Relaxed point defects in Ba8ZrTi7O24 (I4mm)

Each is one defect in a periodic cell, named by the atoms that it adds and removes. Nearby atoms may have rearranged, and its site needn't be the most stable one. Unless it was free, the lattice is the bulk crystal's, which may come from another functional.

K in place of one Ba atom (Ba15KO48Ti14Zr2, charge -1), loosely relaxed in r2SCAN:
80
Lattice="4.0049 -4.0049 8.2191 -4.0049 4.0049 8.2191 -8.0097 -8.0097 0" pbc="T T T"
Zr -4.035 -4.036 2.073
Ti -0.052 -0.055 2.134
O -0.009 -0.005 3.997
K -6.04 -6.042 4.121
O -3.981 -3.983 4.109
Ba -2.009 -2.011 4.124
Ba 1.973 -1.992 4.113
Ba -1.991 1.978 4.117
O -5.982 -8.004 6.102
O -8.005 -5.981 6.105
O -3.977 -5.972 6.114
Ti -4.095 -4.099 6.146
O -5.976 -3.974 6.11
O -1.943 -3.984 6.095
O 0.019 -1.954 6.082
O -3.988 -1.942 6.096
O -1.954 0.024 6.079
Ti -4.096 -8.059 6.215
Ti -8.054 -4.104 6.213
Ti -0.06 -4.072 6.226
Ti -4.065 -0.066 6.227
Ti -0.043 -0.053 6.18
O -4.001 -8.003 8.058
O -8.005 -3.999 8.057
O -3.997 -3.995 8.08
O 0.01 -4 8.073
O -4.002 0.014 8.073
O 0.002 0 8.07
Ba -6.001 -6.003 8.183
Ba -2.057 -6.001 8.185
Ba -6 -2.056 8.181
Ba 2.021 -2.053 8.184
Ba -2.053 -2.05 8.174
Ba -2.045 2.017 8.189
O -4.007 -9.99 10.195
O -5.922 -7.986 10.172
O -2.073 -7.971 10.155
O -3.989 -5.95 10.21
O -7.984 -5.928 10.177
O 0.024 -5.939 10.183
O -9.988 -4.003 10.189
O -5.95 -3.988 10.206
O -1.959 -3.986 10.201
O 2.057 -3.993 10.206
O -7.971 -2.077 10.161
O 0.028 -2.066 10.177
O -3.99 -1.959 10.205
O -5.942 0.027 10.179
O -2.068 0.026 10.173
O -3.994 2.057 10.205
Zr -8.005 -8.01 10.262
Ti -4.076 -4.077 10.318
Ti -0.068 -4.018 10.35
Ti -3.99 -8.12 10.379
Ti -8.119 -3.999 10.38
Ti -4.017 -0.069 10.352
O -4.009 -8.003 12.216
O -8.002 -4.011 12.216
O -3.992 -3.991 12.206
O 0.007 -3.999 12.205
O -4.002 0.005 12.205
O -8.002 -8 12.309
Ba -6.013 -6.018 12.333
Ba -2.035 -6.032 12.334
Ba -6.029 -2.038 12.338
Ba -2.028 -2.028 12.333
O -5.957 -7.988 14.307
O -7.99 -5.952 14.305
O -3.982 -5.948 14.296
O -5.951 -3.979 14.295
O -1.964 -3.976 14.298
O -3.98 -1.963 14.301
O 0.023 -1.965 14.31
O -1.965 0.025 14.306
Ti -4.065 -4.072 14.415
Ti -0.057 -0.063 14.385
O -8 -8.002 16.287
O -3.999 -3.999 16.295
Ba -6.058 -6.056 16.402
Ba -1.992 -1.989 16.409

K in place of one Ba atom (Ba15KO48Ti14Zr2, charge +1), loosely relaxed in r2SCAN:
80
Lattice="4.0049 -4.0049 8.2191 -4.0049 4.0049 8.2191 -8.0097 -8.0097 0" pbc="T T T"
O -6.422 -7.494 1.914
O -7.509 -6.417 1.914
Zr -4.025 -4.029 2.033
Ti -0.211 -0.216 2.199
O -0.09 -0.095 4.037
Ba -5.985 -10.014 4.138
Ba -10.009 -5.988 4.145
O -4.035 -4.036 4.097
Ba -5.997 -6 4.169
Ba -2.004 -6.002 4.152
Ba -2.059 -2.061 4.183
Ba -5.997 -2.003 4.158
O -6.058 -8.049 6.087
O -8.042 -6.07 6.091
O -4.031 -6.077 6.13
O -6.067 -4.04 6.13
O -2.05 -4.043 6.107
O -4.036 -2.059 6.112
O -0.026 -2.056 6.103
O -2.045 -0.036 6.101
Ti -7.971 -7.962 6.202
Ti -3.976 -3.967 6.196
Ti 0.054 -3.947 6.237
Ti -3.957 0.06 6.237
Ti -3.933 -7.986 6.281
Ti -7.995 -3.922 6.286
O -4.005 -8.013 8.118
Ba -5.988 -5.987 8.149
O -8.014 -4.008 8.124
O -4.018 -4.022 8.108
O -0.001 -4.018 8.078
O -4.015 -0.004 8.076
O -0.006 -0.011 8.078
Ba -5.938 -10.042 8.173
Ba -1.991 -5.971 8.156
Ba -10.042 -5.941 8.175
Ba -5.972 -1.991 8.16
Ba -2.007 -2.007 8.169
O -5.891 -8.135 10.156
O -2.078 -7.972 10.176
O -4.035 -5.991 10.213
O -8.127 -5.895 10.159
O 0.013 -5.933 10.179
O -5.984 -4.042 10.211
O -2.028 -4.021 10.201
O 1.976 -3.961 10.207
O -7.965 -2.081 10.18
O -0.026 -2.081 10.183
O -4.016 -2.033 10.201
O -5.928 0.011 10.175
O -2.078 -0.034 10.177
O -3.957 1.972 10.207
Ti -3.966 -7.802 10.318
Ti -7.794 -3.969 10.314
Ti -3.93 -3.93 10.331
Zr 0 0.001 10.26
Ti -0.037 -4.01 10.359
Ti -4.007 -0.039 10.362
O -4.005 -8.046 12.149
O -8.046 -4.01 12.146
O -3.998 -4.004 12.178
O -0.015 -4.025 12.196
O -4.023 -0.018 12.197
O -7.997 -8.001 12.294
Ba -5.996 -5.995 12.386
Ba -1.984 -1.985 12.366
O -6.018 -8.049 14.314
O -4.006 -6.053 14.277
O -8.04 -6.028 14.316
O -6.038 -4.013 14.271
O -2.048 -4.033 14.297
O -4.023 -2.06 14.3
O -0.006 -2.072 14.282
O -2.064 -0.012 14.281
Ti -7.937 -7.933 14.422
Ti -3.969 -3.957 14.431
O -0.09 -0.091 16.236
K -5.963 -5.959 16.286
O -3.998 -3.999 16.281
Ba -1.997 -1.998 16.361

One interstitial F atom (Ba16FO48Ti14Zr2, charge -1), loosely relaxed in r2SCAN:
81
Lattice="4.0049 -4.0049 8.2191 -4.0049 4.0049 8.2191 -8.0097 -8.0097 0" pbc="T T T"
O -6.061 -7.963 2.031
Zr -4.003 -4.192 2.035
Ti -7.962 -7.934 2.099
F -3.972 -5.93 3.336
O -0.042 -0.023 3.992
Ba -6.008 -9.963 4.127
Ba -1.977 -1.98 4.113
Ba -2.019 1.994 4.119
Ba -6.22 -6.002 4.217
O -4.008 -3.779 4.199
O -6.094 -8.021 6.108
O -8.096 -6.091 6.082
O -4.04 -6.019 6.115
O -6.062 -4.02 6.103
O -2.034 -4.037 6.137
Ti -3.935 -3.936 6.061
O -0.026 -2.047 6.113
O -2.04 -0.039 6.105
Ti -7.986 -7.966 6.218
Ti -3.958 -7.901 6.165
Ti -7.982 -3.935 6.23
O -3.989 -2.015 6.18
Ti 0.081 -3.951 6.257
Ti -3.933 0.042 6.257
O -8.035 -4.161 7.993
Ba -2.12 -10.002 8.116
O -4.037 -7.999 8.062
O -0.002 -4.009 8.099
Ba -5.884 -2.043 8.148
O -4.001 0.012 8.112
O -0.027 -0.007 8.095
Ba -5.978 -10.007 8.206
Ba -2.004 -5.992 8.204
Ba -10.023 -5.943 8.211
Ba -5.974 -5.939 8.208
Ba -2.003 -2.027 8.206
Ba -5.98 2.018 8.22
O -4.008 -4.029 8.253
O -8.038 -2.147 9.408
O -4.072 -10.066 10.221
O -2.077 -8.105 10.223
O -5.953 -8.02 10.181
O -4.017 -6.059 10.228
O -0.018 -6.003 10.18
O -8.032 -5.894 10.197
O -2.023 -4.043 10.224
O 1.965 -4.045 10.208
O -3.962 -2.05 10.246
O -0.017 -2.083 10.21
O -5.947 -0.098 10.233
O -2.079 -0.013 10.188
O -4.023 1.956 10.226
Zr -8.015 -7.964 10.274
Ti -4.021 -7.932 10.339
Ti 0.073 -4.057 10.35
O -6.093 -3.94 10.278
Ti -3.901 -3.936 10.254
Ti -7.955 -3.846 10.396
Ti -3.986 0.073 10.36
O -4.051 -8.007 12.202
O -3.98 -4.036 12.241
O 0.003 -4.039 12.217
O -3.975 0.013 12.229
Ba -2.006 -5.98 12.325
Ba -5.989 -5.94 12.332
O -8.045 -4.142 12.32
Ba -1.97 -2.024 12.348
O -0.026 -0.007 12.335
Ba -5.74 -2.021 12.43
O -6.066 -8.022 14.306
O -8.068 -6.071 14.342
O -4.036 -6.028 14.345
O -6.054 -4.005 14.322
O -2.026 -4.046 14.321
O -0.02 -2.068 14.328
O -3.96 -2.032 14.346
O -2.046 -0.021 14.341
Ti -7.973 -7.939 14.391
Ti -3.911 -3.975 14.43
O -3.999 -3.934 16.286
O -0.021 -0.024 16.342

One interstitial F atom (Ba16FO48Ti14Zr2, charge +1), loosely relaxed in r2SCAN:
81
Lattice="4.0049 -4.0049 8.2191 -4.0049 4.0049 8.2191 -8.0097 -8.0097 0" pbc="T T T"
O -7.148 -6.594 2.003
O -2.003 -0.098 2.001
Zr -4.005 -4.054 2.07
Ti -0.147 -0.202 2.122
O -0.026 -0.096 3.998
O -3.999 -4.044 4.115
Ba -5.95 -6.042 4.206
Ba -1.998 -2.059 4.173
Ba -5.964 -2.007 4.171
Ba -1.979 1.977 4.172
O -6.016 -8.053 6.079
O -7.999 -6.065 6.086
O -3.976 -6.035 6.113
O -6.028 -4.044 6.123
O -2.013 -4.044 6.115
O 0.001 -2.055 6.1
O -7.98 -2.033 6.108
O -3.995 -2.021 6.118
O -2.003 -0.039 6.102
O -3.997 1.958 6.124
Ti -7.964 -8.031 6.182
Ti -3.948 -8.048 6.242
Ti -3.91 -4.052 6.212
Ti -7.909 -4.017 6.229
Ti 0.082 -4.019 6.25
Ti -3.946 -0.042 6.255
O -3.978 -8 8.052
O -7.98 -4.046 8.078
O -3.973 -4.022 8.104
O 0.015 -4.044 8.085
Ba 2.038 -2.043 8.149
O -3.985 -0.037 8.087
O 0.02 -0.039 8.062
Ba -5.932 -6.01 8.189
Ba -1.988 -6.006 8.196
Ba -5.931 -2.052 8.192
Ba -1.984 -2.051 8.196
Ba -5.971 1.971 8.177
Ba -1.979 1.974 8.174
O -4.352 -9.822 10.217
O -5.909 -7.983 10.201
O -2.093 -8.039 10.189
O -7.905 -5.982 10.184
O -3.984 -5.967 10.223
O -0.01 -5.979 10.201
F -9.862 -4.375 10.229
O -5.956 -4.003 10.223
O -1.989 -4.017 10.224
O -8.054 -2.144 10.179
O 0.052 -2.117 10.19
O -3.968 -2.036 10.223
O -5.922 -0.054 10.195
O -2.046 -0.028 10.189
O -3.982 1.947 10.21
Zr -7.967 -8.031 10.29
Ti -3.983 -7.849 10.41
Ti -7.804 -4.05 10.356
Ti -3.905 -3.979 10.354
Ti 0.005 -4.036 10.374
Ti -3.974 -0.066 10.377
O -7.961 -4.03 12.199
O -3.966 -4.013 12.211
O 0.02 -4.029 12.211
O -3.989 -0.036 12.215
O -3.978 -7.97 12.257
O 0.015 -0.036 12.339
Ba -5.971 -6.017 12.39
Ba -5.957 -2.029 12.375
Ba -1.963 -2.018 12.38
Ba -1.962 1.958 12.37
O -6.027 -8.055 14.344
O -8.001 -6.031 14.341
O -5.989 -4.034 14.307
O -2.005 -4.032 14.32
O -3.995 -2.057 14.319
O -2.036 -0.039 14.334
Ti -7.927 -8.06 14.436
Ti -3.944 -4.01 14.416
Ba -5.956 -6.047 16.307
O -3.985 -4.035 16.294
O -0.014 -0.065 16.332

One interstitial F atom (Ba16FO48Ti14Zr2, charge +3), loosely relaxed in r2SCAN:
81
Lattice="4.0049 -4.0049 8.2191 -4.0049 4.0049 8.2191 -8.0097 -8.0097 0" pbc="T T T"
Ti -0.168 -0.306 1.999
O -1.972 -0.073 1.979
Zr -3.993 -4.051 2.07
O -7.336 -6.52 2.163
O 0.014 -0.092 3.942
Ba -9.959 -6.047 4.131
O -3.994 -4.049 4.126
Ba -5.896 -6.03 4.247
Ba -1.995 -2.057 4.155
Ba -5.95 -2.005 4.18
O -6.025 -8.062 6.082
O -7.999 -6.078 6.076
O -10.037 -4.057 6.138
O -2.008 -4.052 6.106
O -6.022 -4.044 6.131
O -8.001 -2.06 6.105
O -0.001 -2.061 6.065
O -3.986 -2.04 6.115
O -2.004 -0.047 6.08
O -3.981 1.956 6.125
Ti -3.917 -8.05 6.245
Ti -7.926 -7.996 6.189
O -3.966 -6.072 6.152
Ti -3.902 -4.004 6.216
Ti 0.068 -4.019 6.223
Ti -3.908 -0.026 6.249
Ti -7.908 -3.994 6.252
O -3.993 -7.997 8.083
O -7.983 -4.048 8.091
O -3.967 -4.015 8.1
O 0.004 -4.043 8.061
Ba 1.965 -2.067 8.095
O -3.974 -0.047 8.073
O 0.025 -0.037 8.064
Ba -5.946 -5.993 8.198
Ba -1.971 -6.001 8.196
Ba -9.963 -2.056 8.156
Ba -5.941 -2.042 8.199
Ba -1.969 -2.043 8.196
Ba -6 1.939 8.153
Ba -1.957 1.954 8.175
O -3.987 3.938 8.194
O -4.322 -9.703 9.982
O -2.089 -8.025 10.195
O -5.906 -7.946 10.225
O -7.939 -5.971 10.203
O 0.021 -5.969 10.204
O -3.978 -5.926 10.218
F -9.899 -4.284 10.204
O -5.96 -4.002 10.235
O -1.974 -4.011 10.233
O -8.067 -2.143 10.203
O 0.075 -2.113 10.199
O -3.966 -2.046 10.218
O -5.92 -0.073 10.198
O -2.045 -0.043 10.206
O -3.988 1.889 10.201
Zr -7.969 -8.037 10.282
Ti -3.961 -7.766 10.417
Ti -7.814 -4.046 10.377
Ti -3.924 -3.964 10.375
Ti -0.028 -4.042 10.378
Ti -3.976 -0.106 10.382
O -3.974 -8.001 12.235
O -7.969 -4.041 12.225
O -3.971 -4.02 12.221
O 0.028 -4.032 12.214
O -3.987 -0.062 12.221
Ba -5.976 -6.014 12.395
Ba -5.964 -2.039 12.378
Ba -1.955 -2.032 12.377
O 0.026 -0.037 12.369
Ba -1.968 1.967 12.353
O -6.01 -4.067 14.325
O -2.02 -4.048 14.318
O -4.007 -2.078 14.316
O -2.027 -0.062 14.339
Ti -7.918 -8.055 14.395
O -8.006 -6.054 14.372
Ti -3.927 -4.004 14.427
O -3.991 -4.051 16.298

One interstitial F atom (Ba16FO48Ti14Zr2, atomic moments summing to 0.9 μB), loosely relaxed in r2SCAN:
81
Lattice="4.0049 -4.0049 8.2191 -4.0049 4.0049 8.2191 -8.0097 -8.0097 0" pbc="T T T"
F -5.257 -5.675 2.049
Zr -4.015 -4.021 2.049
O 0.007 -1.939 2.004
Ti -0.045 -0.048 2.122
O -0.01 0.008 4.007
O -4.004 -4.032 4.09
Ba -6.028 -1.995 4.145
Ba -2.001 -2.008 4.119
Ba 1.961 -2.005 4.133
Ba -1.997 1.982 4.116
Ba -1.967 -6.034 4.208
Ba -6.101 -6.047 4.311
O -4.04 -9.96 6.091
O -6.055 -8.001 6.13
O -8.052 -5.968 6.136
O -4.008 -5.972 6.123
O 0.013 -5.97 6.14
O -5.983 -3.982 6.12
O -1.963 -3.972 6.105
O -0.008 -1.957 6.111
O -3.988 -1.949 6.077
O -2.014 0.021 6.088
Ti -4.014 -8.057 6.231
Ti -8.083 -4.057 6.244
Ti -4.051 -4.062 6.185
Ti -0.015 -0.07 6.219
Ti -3.978 -0.044 6.219
Ti -0.049 -4.058 6.253
O -4.02 -7.995 8.066
O -8.038 -3.974 8.074
O -3.98 -3.976 8.077
O 0.002 -3.991 8.092
Ba -5.926 -2.033 8.102
O -4.001 0.012 8.057
O -0.031 0 8.089
Ba -5.995 -5.98 8.216
Ba -2.049 -5.973 8.178
Ba -2.039 -2.04 8.213
Ba 2.029 -2.035 8.215
Ba -2.05 2.016 8.203
O -3.959 -9.956 10.225
O -5.943 -7.987 10.196
O -2.164 -7.583 10.207
O -7.956 -5.922 10.209
O -4.109 -5.88 10.23
O 0.057 -5.945 10.2
O -9.989 -4.067 10.206
O -5.956 -4.014 10.222
O -1.98 -4.006 10.228
O 2.052 -3.968 10.216
O -7.294 -2.26 10.206
O 0.007 -2.075 10.197
O -3.995 -1.958 10.225
O -2.078 0.043 10.195
O -5.93 0.098 10.189
Zr 0.002 -0.008 10.279
Ti -3.968 -8.062 10.38
Ti -8.108 -4.033 10.384
Ti -4.022 -4.035 10.355
Ti -0.048 -4.022 10.361
Ti -4.028 -0.055 10.374
O -4.01 -7.995 12.244
O -8.06 -3.989 12.239
O -3.988 -3.969 12.246
O -0.002 -3.992 12.21
O -4.004 0.006 12.228
Ba -6.01 -6.001 12.341
Ba -2.027 -2.021 12.349
O -0.012 0.006 12.333
O -5.989 -7.99 14.305
O -4.007 -5.953 14.306
O -6.025 -3.99 14.315
O -2.03 -3.973 14.325
O -0.005 -1.972 14.312
O -1.995 0.019 14.322
Ti -3.986 -4.061 14.418
Ti -0.079 -0.066 14.381
Ba -6.117 -6.069 16.249
O -4.032 -4.051 16.32
O -0.015 -0.001 16.295
Ba -1.985 -1.993 16.425

One interstitial F atom (Ba16FO48Ti14Zr2, charge +2, atomic moments summing to 0.9 μB), loosely relaxed in r2SCAN:
81
Lattice="4.0049 -4.0049 8.2191 -4.0049 4.0049 8.2191 -8.0097 -8.0097 0" pbc="T T T"
Ti -0.176 -0.317 2.011
O -1.987 -0.104 1.983
O -7.298 -6.536 2.115
Zr -3.996 -4.051 2.066
O 0.011 -0.086 3.934
O -3.995 -4.049 4.118
Ba -5.895 -6.026 4.248
Ba -1.994 -2.059 4.165
Ba -5.95 -2.002 4.181
Ba -1.972 1.964 4.16
O -6.025 -8.07 6.083
O -7.996 -6.092 6.069
O -3.975 -6.089 6.142
O -10.035 -4.068 6.136
O -6.022 -4.052 6.125
O -2.01 -4.056 6.109
O -8.001 -2.074 6.102
O -3.991 -2.059 6.116
O 0.001 -2.075 6.075
O -2.006 -0.055 6.083
O -3.991 1.927 6.131
Ti -7.922 -7.986 6.177
Ti -7.907 -3.978 6.242
Ti -3.903 -3.969 6.216
Ti 0.074 -3.984 6.23
Ti -3.911 -7.991 6.27
Ti -3.904 0.01 6.253
O -3.986 -8.021 8.098
O -7.981 -4.052 8.086
O -3.969 -4.016 8.108
O 0.009 -4.043 8.073
Ba 1.986 -2.052 8.099
Ba -9.941 -2.042 8.118
O -3.975 -0.055 8.082
O 0.026 -0.038 8.064
Ba -9.967 -6.044 8.164
Ba -5.942 -5.99 8.189
Ba -1.97 -5.989 8.188
Ba -5.941 -2.037 8.191
Ba -1.966 -2.034 8.192
O -3.99 3.938 8.209
O -4.357 -9.751 10.109
O -2.095 -8.042 10.192
O -5.904 -7.942 10.211
O -7.944 -5.973 10.201
O -0.002 -5.976 10.2
O -3.97 -5.93 10.224
F -9.897 -4.292 10.202
O -5.96 -4.006 10.232
O -1.981 -4.005 10.231
O -8.07 -2.144 10.196
O 0.08 -2.116 10.197
O -3.97 -2.045 10.22
O -5.923 -0.074 10.2
O -2.042 -0.046 10.206
O -3.983 1.884 10.199
Zr -7.961 -8.036 10.275
Ti -3.969 -7.766 10.406
Ti -7.812 -4.048 10.371
Ti -3.916 -3.96 10.366
Ti -0.023 -4.04 10.37
Ti -3.974 -0.108 10.38
O -3.979 -7.998 12.233
O -7.971 -4.047 12.215
O -3.972 -4.018 12.22
O 0.024 -4.037 12.209
O -3.984 -0.061 12.22
Ba -9.974 -6.034 12.358
Ba -5.977 -6.007 12.398
Ba -5.97 -2.03 12.386
Ba -1.951 -2.025 12.384
O 0.026 -0.042 12.363
O -6.013 -4.07 14.326
O -2.024 -4.058 14.316
O -4.005 -2.087 14.316
O -2.026 -0.062 14.342
Ti -7.919 -7.999 14.389
O -8.004 -6.093 14.368
Ti -3.919 -3.979 14.418
O -3.991 -4.049 16.299
Ba -1.991 -2.059 16.362

One interstitial H atom (Ba16HO48Ti14Zr2, charge +1), loosely relaxed in r2SCAN:
81
Lattice="4.0049 -4.0049 8.2191 -4.0049 4.0049 8.2191 -8.0097 -8.0097 0" pbc="T T T"
Zr -4.004 -4.016 2.066
Ti 0.008 -0.007 2.094
O -0.006 0.006 3.969
Ba -6.039 -9.969 4.122
Ba -6.016 -6.039 4.117
O -4.002 -4.005 4.11
Ba -1.986 -1.978 4.117
O -6.03 -7.992 6.086
O -8.075 -5.983 6.082
O -3.995 -6.018 6.1
H -10.043 -4.947 6.101
O -5.996 -4.02 6.096
O -1.993 -4.005 6.096
O -4.001 -1.998 6.101
O -0.003 -2 6.095
O -1.997 -0.004 6.074
Ti -8.027 -7.988 6.205
Ti -4 -7.995 6.227
Ti -7.852 -3.981 6.238
Ti -3.952 -3.999 6.183
Ti -0.051 -3.995 6.232
Ti -3.984 0.019 6.232
O -4.005 -8.014 8.053
O -7.978 -4.007 8.063
O -3.999 -4.005 8.069
O -0.011 -4.006 8.057
O -3.996 0.009 8.059
O -0.013 0.014 8.067
Ba -5.992 -10.019 8.2
Ba -5.959 -5.989 8.211
Ba -2.038 -5.99 8.201
Ba -5.948 -2.017 8.213
Ba -2.041 -2.022 8.209
Ba -5.979 2.019 8.211
Ba -2.045 2 8.308
O -4.003 -10.026 10.203
O -5.935 -8.019 10.184
O -2.072 -8.019 10.165
O -4.004 -6.004 10.213
O -8.004 -5.939 10.187
O 0 -5.945 10.174
O -10.021 -4.012 10.199
O -5.993 -4.01 10.216
O -2.011 -4.012 10.203
O 2.005 -4.005 10.194
O -8.01 -2.079 10.182
O -0.004 -2.078 10.172
O -4.001 -2.01 10.225
O -5.931 -0.006 10.181
O -2.076 0.002 10.19
O -4.011 2.003 10.224
Ti -4.003 -4.015 10.34
Ti -0.015 -4.02 10.339
Zr 0.002 -0.003 10.298
Ti -3.995 -8.011 10.367
Ti -7.993 -4.005 10.352
Ti -4.009 -0.013 10.387
O -3.987 -8.015 12.202
O -8.006 -4.009 12.199
O -4.001 -4.014 12.203
O -0.002 -4.007 12.187
Ba 2.02 -2.081 12.208
O -4.008 -0.001 12.226
Ba -5.99 -5.998 12.344
Ba -2 -5.982 12.339
Ba -5.992 -2.031 12.345
Ba -2.021 -2.033 12.337
O -0.015 -0.001 12.334
O -5.991 -7.991 14.303
O -8.025 -6.017 14.318
O -3.995 -6.024 14.307
O -5.998 -4.023 14.303
O -2.003 -3.991 14.303
O -4.012 -2.01 14.313
O 0.069 -1.981 14.314
O -2.023 -0.012 14.319
Ti -3.999 -3.994 14.427
Ti -0.166 0.036 14.396
O -4 -4.014 16.285
O -0.02 -0.002 16.293
Ba -6.04 -6.051 16.411

One interstitial H atom (Ba16HO48Ti14Zr2, charge -1), loosely relaxed in r2SCAN:
81
Lattice="4.0049 -4.0049 8.2191 -4.0049 4.0049 8.2191 -8.0097 -8.0097 0" pbc="T T T"
Zr -4.011 -4.016 2.023
Ti -7.947 -8.022 2.103
O -8.049 -6.25 2.333
Ba -6.029 -6.038 4.09
O -4.005 -3.962 4.062
Ba -1.982 -2.02 4.121
O -0.016 -0.151 4.105
Ba -1.991 1.965 4.131
O -6.046 -8.002 6.04
O -3.99 -5.924 5.953
Ti -3.939 -8.034 6.122
O -8.014 -5.998 6.084
Ti -4.067 -4.076 6.133
O -5.984 -3.987 6.08
O -1.948 -3.987 6.08
O -4.009 -1.955 6.081
O 0.019 -2.01 6.12
Ti 0.068 -0.084 6.107
O -2.044 0.001 6.084
Ti -8.063 -4.082 6.154
Ti -0.043 -4.057 6.223
Ti -3.953 -0.075 6.216
O -4.012 -7.699 7.865
O -4.004 -4.019 8.049
O -8.013 -4.007 8.05
O 0.017 -4.021 8.071
O -4.013 -0.016 8.061
O 0 -0.017 8.067
Ba -6.007 -5.982 8.154
Ba -2.022 -5.976 8.157
Ba -10.005 -2.056 8.158
Ba -5.981 -2.059 8.167
Ba -2.019 -2.051 8.173
Ba 2.028 -2.036 8.172
Ba -2.014 1.999 8.172
H -3.98 -9.071 9.115
O -5.935 -8.06 10.167
O -2.09 -8.052 10.162
O -8.022 -5.965 10.174
O -4.029 -5.986 10.206
O -0.048 -5.957 10.161
O -10.059 -4.079 10.213
O 1.958 -4.085 10.211
O -6.055 -4.022 10.186
O -2.051 -4.022 10.186
O -8.05 -2.094 10.166
O -4.024 -2.06 10.179
O -0.011 -2.103 10.177
O -5.952 -0.05 10.164
O -2.073 -0.053 10.171
Zr 0.008 -0.021 10.228
O -4.025 1.904 10.209
Ti -4.008 -7.949 10.328
Ti -7.942 -4.02 10.311
Ti -3.931 -3.992 10.307
Ti 0.08 -4.029 10.337
Ti -4.001 0.017 10.338
O -8.012 -4.013 12.177
O -4.001 -3.993 12.197
O -0.011 -4.014 12.198
O -3.991 -0.025 12.2
O -7.996 -8.012 12.317
O -4.003 -8.013 12.298
Ba -5.973 -6.015 12.322
Ba -2.021 -6.002 12.322
Ba -5.968 -2.016 12.297
Ba -2.001 -2.029 12.326
Ba -1.992 1.984 12.325
O -5.999 -3.975 14.24
O -5.981 -7.997 14.322
O -7.993 -5.959 14.347
O -4.003 -5.95 14.298
O -2.032 -3.985 14.285
O -3.986 -1.97 14.295
O 0.001 -1.959 14.337
O -1.959 0.015 14.319
Ti -3.959 -4.056 14.382
Ti -0.046 -0.059 14.396
O -4.012 -4 16.269
O -8.009 -8.001 16.354
Ba -1.97 -2.007 16.398

One Ti vacancy (Ba16O48Ti13Zr2, net moment 2 μB), relaxed in r2SCAN:
79
Lattice="4.0049 -4.0049 8.2191 0 0 16.4382 -8.0097 -8.0097 0" pbc="T T T"
O 0.029 -0.057 3.942
Ba -2.004 -5.979 4.143
O -4.002 -4.037 4.11
Ba 1.93 -1.987 4.127
O -5.951 -8.101 6.102
O -2.002 -7.935 6.092
O -4.019 -6.059 6.122
O -1.962 -4.012 6.114
O 0.032 -2.084 6.059
Ti -4.074 -7.939 6.235
Ti -0.125 -4.004 6.268
O -4.01 -8.024 8.064
O -3.979 -3.994 8.131
O -0.008 -4.009 8.107
O -0.03 -0.089 8.119
Ba -2.122 -9.94 8.238
Ba 1.993 -5.986 8.215
Ba -2.07 -5.949 8.219
Ba 1.991 -2.034 8.209
O -5.962 -8.021 10.089
O -3.997 -10.088 10.174
O -2.086 -8.022 10.18
O -4.035 -5.997 10.165
O 0.017 -5.945 10.222
O -1.976 -4.008 10.237
O 2.078 -4.031 10.189
O 0.032 -2.082 10.234
Zr -8 -8.017 10.284
Zr -0.03 -8.011 10.288
Ti -4.049 -7.916 10.299
Ti 3.944 -3.965 10.319
Ti -0.112 -4.017 10.38
O -4.11 -8.006 12.06
O 0.008 -4.009 12.22
Ba -5.955 -10.06 12.33
Ba 1.985 -5.993 12.339
O -7.868 -8.005 12.368
Ba -5.934 -5.969 12.368
Ba -2.137 -6.026 12.421
Ba -2.171 -9.918 12.451
O -4.01 -10.28 14.315
O -0.002 -5.986 14.315
O -3.997 -5.731 14.296
O 2.018 -4.091 14.297
O -1.933 -3.918 14.296
O 0.143 -1.961 14.293
O -1.846 -8.007 14.385
Ti -0.086 -7.952 14.415
Ti -0.058 -3.996 14.421
Ti 3.913 -4.047 14.454
O -4.843 -8.004 14.78
O -4.19 -8.002 15.823
O -7.899 -8.047 16.242
Ba -2.016 -5.99 16.346
O -0.002 -4.005 16.263
Ba -2.022 -9.978 16.351
Ba 1.938 -6.035 16.431
Ba 1.9 -2.091 16.454
O -3.988 -9.909 18.341
O -4.003 -6.125 18.312
O -5.938 -8.04 18.378
O -2.037 -8.009 18.361
O -0.019 -6.037 18.384
O -1.945 -4.035 18.391
O 1.941 -4.031 18.439
O 0.013 -2.058 18.398
Ti -0.119 -7.942 18.496
Ti -0.031 -3.964 18.583
Ti -4.087 -8.001 18.723
O -0.048 -7.959 20.355
O -0.016 -4.014 20.402
O -4.021 -8.014 20.499
Ba 1.937 -6.044 20.536
O -3.865 -10.115 22.534
O 0.027 -5.937 22.493
O 2.017 -4.015 22.539
Ti 3.79 -3.999 22.593
Ti -0.111 -7.961 22.672
O -0.014 -7.924 24.549
